RuPd2Pt6 (Immm)

This crystal was built from RuPt8 (I4/mmm; itself a constructed crystal) by replacing 25% of the Pt by Pd in an ordered pattern.

Method
Structure relaxed by r2SCAN in the program VASP. Relaxed separately: PBEsol (VASP), the machine-learned potential PET-OMat-S and vdW-DF2 (VASP).

Computing times, on virtual CPUs of a shared Intel Xeon server
Method | k-points | One run
r2SCAN (VASP) | 8×8×8 | 5 min on 16 CPUs
PBEsol (VASP) | 8×8×8 | 3.5 min on 6 CPUs
vdW-DF2 (VASP) | 8×8×8 | 2.3 min on 16 CPUs
PET-OMat-S | n/a | under 1 s on 1 CPU
One run is the wall time to compute the 9-atom cell from scratch, at fixed geometry with those k-points, plus any analysis of its bands, orbitals and charges, which differs between methods.

In a related crystal, the formation energy, spin moment per atom and density of states within 0.4 eV of E_F still moved on a denser k-mesh. vdW-DF2 is the second nonlocal van der Waals functional, made for molecules. The density of states is a broadened average over interpolated bands, and can be 20% or more from the value at the Fermi level itself. The spins were started parallel, and another order may lie lower.

Properties
Property | r2SCAN | PBEsol | PET-OMat-S | vdW-DF2
Formation energy (eV/atom) | 0.021 | 0.017 | 0.002 | n/a
Spin moment per atom (μB) | 0.00 | 0.20 | n/a | 0.52
Volume per atom (Å³) | 15.05 | 14.72 | 15.32 | n/a
Bulk modulus (GPa) | n/a | n/a | 221 | n/a
Density of states within 0.4 eV of E_F (states/eV per atom) | 1.53 | 1.52 | n/a | 1.52

It has no band gap in r2SCAN, and the states at the Fermi level are mainly Pt d and Ru d.

Stability
At 0 K, PET-OMat-S finds no imaginary vibration in a supercell of 72 atoms. In r2SCAN it is unstable against its elements.

Structure
data_RuPd2Pt6
_symmetry_space_group_name_H-M 'Immm'
_symmetry_Int_Tables_number 71
_cell_length_a 3.922
_cell_length_b 8.278
_cell_length_c 8.342
_cell_angle_alpha 90
_cell_angle_beta 90
_cell_angle_gamma 90
loop_
_atom_site_label
_atom_site_fract_x
_atom_site_fract_y
_atom_site_fract_z
Ru1 0 0 0
Pt1 0 0.3361 0.3361
Pd1 0 0.3315 0
Pt2 0 0 0.3298